Relaxed structures: YPbPS

Biaxial strain was applied to YPbPS in the (001) plane. Positive strain is tensile. Indices refer to the conventional cell of the ordered crystal (P4/mmm). The atoms and the rest of the lattice relaxed, so that the only stress is the imposed one.

YPbPS (P4/mmm), relaxed in r2SCAN (VASP):
{"group": "P4/mmm", "cell": {"a": 4.102, "c": 5.831}, "sites": [["P", "1c", 0.5, 0.5, 0], ["Pb", "1d", 0.5, 0.5, 0.5], ["S", "1b", 0, 0, 0.5], ["Y", "1a", 0, 0, 0]]}

YPbPS (P4/mmm), -1.2% biaxial strain in the (001) plane, relaxed in PBE (GPAW):
{"group": "P4/mmm", "cell": {"a": 4.057, "c": 5.853}, "sites": [["P", "1c", 0.5, 0.5, 0], ["Pb", "1d", 0.5, 0.5, 0.5], ["S", "1b", 0, 0, 0.5], ["Y", "1a", 0, 0, 0]]}

YPbPS (P4/mmm), -1.2% biaxial strain in the (001) plane, relaxed in r2SCAN (VASP):
{"group": "P4/mmm", "cell": {"a": 4.053, "c": 5.849}, "sites": [["P", "1c", 0.5, 0.5, 0], ["Pb", "1d", 0.5, 0.5, 0.5], ["S", "1b", 0, 0, 0.5], ["Y", "1a", 0, 0, 0]]}

YPbPS (P4/mmm), +1.2% biaxial strain in the (001) plane, relaxed in PBE (GPAW):
{"group": "P4/mmm", "cell": {"a": 4.155, "c": 5.817}, "sites": [["P", "1c", 0.5, 0.5, 0], ["Pb", "1d", 0.5, 0.5, 0.5], ["S", "1b", 0, 0, 0.5], ["Y", "1a", 0, 0, 0]]}

YPbPS (P4/mmm), +1.2% biaxial strain in the (001) plane, relaxed in r2SCAN (VASP):
{"group": "P4/mmm", "cell": {"a": 4.151, "c": 5.813}, "sites": [["P", "1c", 0.5, 0.5, 0], ["Pb", "1d", 0.5, 0.5, 0.5], ["S", "1b", 0, 0, 0.5], ["Y", "1a", 0, 0, 0]]}

YPbPS (P4/mmm), +2.4% biaxial strain in the (001) plane, relaxed in PBE (GPAW):
{"group": "P4/mmm", "cell": {"a": 4.204, "c": 5.798}, "sites": [["P", "1c", 0.5, 0.5, 0], ["Pb", "1d", 0.5, 0.5, 0.5], ["S", "1b", 0, 0, 0.5], ["Y", "1a", 0, 0, 0]]}

YPbPS (P4/mmm), +2.4% biaxial strain in the (001) plane, relaxed in r2SCAN (VASP):
{"group": "P4/mmm", "cell": {"a": 4.2, "c": 5.795}, "sites": [["P", "1c", 0.5, 0.5, 0], ["Pb", "1d", 0.5, 0.5, 0.5], ["S", "1b", 0, 0, 0.5], ["Y", "1a", 0, 0, 0]]}

YPbPS (P4/mmm), +2.4% biaxial strain in the (001) plane, other dimensions held, relaxed in PBE (GPAW):
{"group": "P4/mmm", "cell": {"a": 4.204, "c": 5.835}, "sites": [["P", "1c", 0.5, 0.5, 0], ["Pb", "1d", 0.5, 0.5, 0.5], ["S", "1b", 0, 0, 0.5], ["Y", "1a", 0, 0, 0]]}

YPbPS (P4/mmm), +2.4% biaxial strain in the (001) plane, other dimensions held, relaxed in r2SCAN (VASP):
{"group": "P4/mmm", "cell": {"a": 4.2, "c": 5.831}, "sites": [["P", "1c", 0.5, 0.5, 0], ["Pb", "1d", 0.5, 0.5, 0.5], ["S", "1b", 0, 0, 0.5], ["Y", "1a", 0, 0, 0]]}
